Relaxed structures: P63mc CdS(11-20) on Pnma Ca2Sn(100)

2 cells of CdS(11-20) on 2 of Ca2Sn(100), with [1-10-1] along [001]; the film is strained by +3.6% and −4.6% in the plane and +0.8% along its normal. The learned potential PET-MAD placed the film on the substrate, for up to three pairs of terminations. DFT then relaxed up to 6 Å on each side of the interface, with the rest of the substrate held and the rest of the film rigid, and the same atoms of each slab alone.

The interface (48 Ca, 36 Cd, 36 S and 24 Sn atoms), relaxed in r2SCAN+rVV10:
144
Lattice="0 9.5314 0 -10.081 0 0 0 0 53.76" pbc="T T F"
Ca -8.821 7.791 6.568
Ca -3.781 7.791 6.568
Ca -8.823 3.996 7.052
Ca -3.782 3.996 7.052
Sn -6.299 5.948 7.701
Sn -1.259 5.948 7.701
Sn -8.821 1.107 8.116
Sn -3.781 1.107 8.116
Ca -6.3 9.007 8.807
Ca -1.259 9.007 8.807
Ca -6.295 3.029 9.694
Ca -1.255 3.029 9.694
Ca -8.816 6.538 10.156
Ca -3.776 6.538 10.156
Ca -8.821 0.686 11.254
Ca -3.781 0.686 11.254
Sn -8.821 3.724 11.965
Sn -3.78 3.724 11.965
Sn -6.301 8.49 11.958
Sn -1.26 8.49 11.958
Ca -6.301 5.442 12.696
Ca -1.26 5.442 12.696
Ca -6.301 1.751 13.76
Ca -1.26 1.751 13.76
Ca -8.821 7.78 14.117
Ca -3.78 7.78 14.117
Ca -8.821 4.089 15.18
Ca -3.78 4.089 15.18
Sn -8.821 1.042 15.919
Sn -3.78 1.042 15.919
Sn -6.301 5.807 15.912
Sn -1.26 5.807 15.912
Ca -6.301 8.855 16.65
Ca -1.26 8.855 16.65
Ca -6.301 3.015 17.713
Ca -1.26 3.015 17.713
Ca -8.821 6.517 18.071
Ca -3.78 6.517 18.071
Ca -8.821 0.676 19.134
Ca -3.78 0.676 19.134
Sn -8.821 3.724 19.872
Sn -3.78 3.724 19.872
Sn -6.301 8.49 19.865
Sn -1.26 8.49 19.865
Ca -6.301 5.442 20.604
Ca -1.26 5.442 20.604
Ca -6.301 1.751 21.667
Ca -1.26 1.751 21.667
Ca -8.821 7.78 22.024
Ca -3.78 7.78 22.024
Ca -8.821 4.089 23.088
Ca -3.78 4.089 23.088
Sn -8.821 1.042 23.826
Sn -3.78 1.042 23.826
Sn -6.301 5.807 23.819
Sn -1.26 5.807 23.819
Ca -6.313 8.881 24.421
Ca -1.281 8.856 24.505
Ca -1.26 2.811 25.575
Ca -6.203 2.885 25.55
Ca -8.742 6.685 25.827
Ca -3.792 6.602 25.894
Ca -3.981 0.549 27.302
Sn -8.551 3.822 27.341
Sn -6.533 8.413 27.387
Sn -1.428 8.483 27.534
Ca -8.975 0.662 27.561
Sn -3.67 3.664 27.665
Ca -1.038 5.479 28.071
Ca -6.085 5.573 28.512
Ca -6.449 2.167 29.569
Ca -1.784 1.626 29.791
Cd -8.888 4.021 30.116
Cd -2.483 7.937 30.059
Cd -6.462 8.424 30.147
S -4.402 0.626 30.365
S -9.145 1.379 30.397
Cd -3.171 4.388 30.363
S -4.545 6.5 30.633
S -0.755 5.492 30.72
S -6.649 3.553 32.219
S -2.328 2.885 32.425
S -7.476 7.715 32.427
S -1.624 8.617 32.459
Cd -0.253 1.192 32.624
Cd -4.648 1.885 32.578
Cd -9.858 6.9 32.568
Cd -5.724 5.874 32.76
Cd -7.929 3.606 34.464
Cd -2.093 4.302 34.522
Cd -3.003 8.303 34.54
Cd -7.225 9.064 34.543
S -4.89 0.481 34.618
S -9.843 5.308 34.559
S -4.037 5.983 34.614
S -9.012 1.33 34.686
Cd -0.488 1.177 36.653
Cd -4.704 1.958 36.653
S -2.348 2.92 36.654
S -6.604 3.657 36.653
Cd -5.529 5.943 36.653
Cd -9.744 6.723 36.653
S -7.388 7.685 36.654
S -1.563 8.423 36.653
S -4.868 0.537 38.745
S -9.124 1.274 38.744
Cd -8.049 3.56 38.745
Cd -2.183 4.34 38.745
S -9.908 5.303 38.745
S -4.083 6.04 38.744
Cd -3.009 8.326 38.745
Cd -7.224 9.106 38.745
Cd -0.488 1.177 40.836
Cd -4.704 1.958 40.837
S -2.348 2.92 40.837
S -6.604 3.657 40.836
Cd -5.529 5.943 40.836
Cd -9.744 6.723 40.837
S -7.388 7.685 40.837
S -1.563 8.423 40.836
S -9.156 1.272 42.942
Cd -8.084 3.568 42.878
Cd -2.174 4.379 42.885
S -4.115 6.038 42.942
Cd -3.044 8.334 42.878
Cd -7.215 9.144 42.885
S -4.869 0.585 42.958
S -9.909 5.351 42.958
S -2.319 2.967 44.992
S -6.672 3.651 44.991
S -7.36 7.732 44.992
S -1.631 8.416 44.991
Cd -0.494 1.143 45.084
Cd -4.668 2.015 45.084
Cd -5.535 5.909 45.084
Cd -9.709 6.781 45.084
Cd -7.166 0.111 46.622
Cd -8.604 3.558 46.617
Cd -2.126 4.877 46.622
Cd -3.564 8.323 46.617
S -4.875 0.75 47.242
S -9.241 1.26 47.211
S -9.916 5.516 47.242
S -4.201 6.026 47.211

The strained slab of P63mc CdS(11-20) alone (36 Cd and 36 S atoms), relaxed in r2SCAN+rVV10:
72
Lattice="0 9.5314 0 -10.081 0 0 0 0 30.24" pbc="T T F"
S -4.88 0.757 6.624
S -9.921 5.523 6.624
S -9.247 1.266 6.654
S -4.207 6.032 6.654
Cd -7.172 0.118 7.243
Cd -8.61 3.563 7.247
Cd -2.131 4.884 7.243
Cd -3.569 8.329 7.247
Cd -0.5 1.151 8.78
Cd -4.673 2.022 8.781
Cd -5.54 5.916 8.78
Cd -9.714 6.788 8.781
S -2.325 2.974 8.875
S -6.677 3.658 8.873
S -7.365 7.74 8.875
S -1.636 8.423 8.873
S -4.874 0.593 10.908
S -9.162 1.28 10.923
S -9.915 5.359 10.908
S -4.121 6.046 10.923
Cd -8.09 3.576 10.985
Cd -2.18 4.387 10.98
Cd -3.049 8.341 10.985
Cd -7.221 9.153 10.98
Cd -0.494 1.186 13.028
Cd -4.71 1.967 13.028
S -2.354 2.929 13.028
S -6.61 3.666 13.027
Cd -5.535 5.952 13.028
Cd -9.75 6.732 13.028
S -7.394 7.695 13.028
S -1.569 8.432 13.027
S -4.874 0.546 15.12
S -9.13 1.283 15.119
Cd -8.055 3.569 15.119
Cd -2.189 4.35 15.119
S -9.914 5.312 15.12
S -4.089 6.049 15.119
Cd -3.015 8.335 15.119
Cd -7.23 9.115 15.119
Cd -0.494 1.186 17.211
Cd -4.71 1.967 17.211
S -2.354 2.929 17.212
S -6.61 3.666 17.211
Cd -5.535 5.952 17.211
Cd -9.75 6.732 17.211
S -7.394 7.695 17.212
S -1.569 8.432 17.211
S -4.875 0.595 19.333
S -9.162 1.281 19.317
Cd -8.09 3.577 19.253
Cd -2.18 4.388 19.26
S -9.915 5.36 19.333
S -4.121 6.047 19.317
Cd -3.05 8.343 19.253
Cd -7.221 9.154 19.26
S -2.325 2.976 21.366
S -6.678 3.66 21.366
S -7.366 7.742 21.366
S -1.637 8.426 21.366
Cd -0.5 1.152 21.459
Cd -4.675 2.024 21.459
Cd -5.541 5.918 21.459
Cd -9.715 6.79 21.459
Cd -7.172 0.12 22.997
Cd -8.61 3.567 22.992
Cd -2.132 4.886 22.997
Cd -3.57 8.333 22.992
S -4.881 0.76 23.616
S -9.247 1.269 23.585
S -9.922 5.525 23.616
S -4.207 6.035 23.585
